Relaxed surfaces of HfPbO4 (P2/c)

Miller indices refer to the conventional cell with roughly a = 4.9 Å, b = 5.8 Å, c = 5.3 Å, beta = 90.5°. A slab's termination, or an adsorbate's site, needn't be the most stable one. Unless it was free, the lattice is the bulk crystal's, which may come from another functional.

A (010) slab with H added as an adsorbate (1 H, 4 Hf, 16 O and 4 Pb atoms, net moment 1 μB), relaxed in r2SCAN with the first 15 atoms held:
25
Lattice="4.956 0 0 -0.0318 5.3479 0 0 0 25.4686" pbc="T T F"
O 3.702 2.905 6.269
O 1.207 5.117 6.269
Pb 2.47 1.337 6.786
Hf -0.024 4.011 7.486
O 3.849 0.319 8.003
O 1.091 2.355 8.003
O 3.852 3.047 9.127
O 1.056 4.975 9.127
Hf -0.008 1.337 9.579
Pb 2.454 4.011 10.419
O 3.635 0.459 10.851
O 1.305 2.215 10.851
O 3.62 3.133 12.117
O 1.289 4.889 12.117
Pb 2.47 1.337 12.55
Hf -0.01 3.998 13.408
O 3.851 0.358 13.84
O 1.088 2.298 13.84
O 3.9 3.061 15.041
O 1.034 4.978 15.017
Hf 4.898 1.313 15.416
Pb 2.49 4.082 16.344
O 3.599 0.605 16.76
O 1.349 2.047 16.79
H 2.181 1.509 16.913

A (010) slab (4 Hf, 16 O and 4 Pb atoms), relaxed in HSE06+D4 with the first 15 atoms held:
24
Lattice="4.956 0 0 -0.0318 5.3479 0 0 0 25.4686" pbc="T T F"
O 3.702 2.905 6.269
O 1.207 5.117 6.269
Pb 2.47 1.337 6.786
Hf -0.024 4.011 7.486
O 3.849 0.319 8.003
O 1.091 2.355 8.003
O 3.852 3.047 9.127
O 1.056 4.975 9.127
Hf -0.008 1.337 9.579
Pb 2.454 4.011 10.419
O 3.635 0.459 10.851
O 1.305 2.215 10.851
O 3.62 3.133 12.117
O 1.289 4.889 12.117
Pb 2.47 1.337 12.55
Hf -0.024 4.011 13.372
O 3.866 0.381 13.811
O 1.074 2.293 13.811
O 3.837 2.995 14.947
O 1.071 5.027 14.947
Hf -0.008 1.337 15.449
Pb 2.454 4.011 16.132
O 3.705 0.211 16.647
O 1.235 2.463 16.647

A (010) slab with H added as an adsorbate (1 H, 4 Hf, 16 O and 4 Pb atoms, net moment 1 μB), relaxed in HSE06+D4 with the first 15 atoms held:
25
Lattice="4.956 0 0 -0.0318 5.3479 0 0 0 25.4686" pbc="T T F"
O 3.702 2.905 6.269
O 1.207 5.117 6.269
Pb 2.47 1.337 6.786
Hf -0.024 4.011 7.486
O 3.849 0.319 8.003
O 1.091 2.355 8.003
O 3.852 3.047 9.127
O 1.056 4.975 9.127
Hf -0.008 1.337 9.579
Pb 2.454 4.011 10.419
O 3.635 0.459 10.851
O 1.305 2.215 10.851
O 3.62 3.133 12.117
O 1.289 4.889 12.117
Pb 2.47 1.337 12.55
Hf -0.009 3.996 13.39
O 3.845 0.362 13.814
O 1.09 2.29 13.81
O 3.901 3.056 15.012
O 1.027 4.974 14.999
Hf 4.899 1.312 15.384
Pb 2.5 4.087 16.289
O 3.591 0.595 16.718
O 1.359 2.077 16.738
H 2.172 1.524 16.87
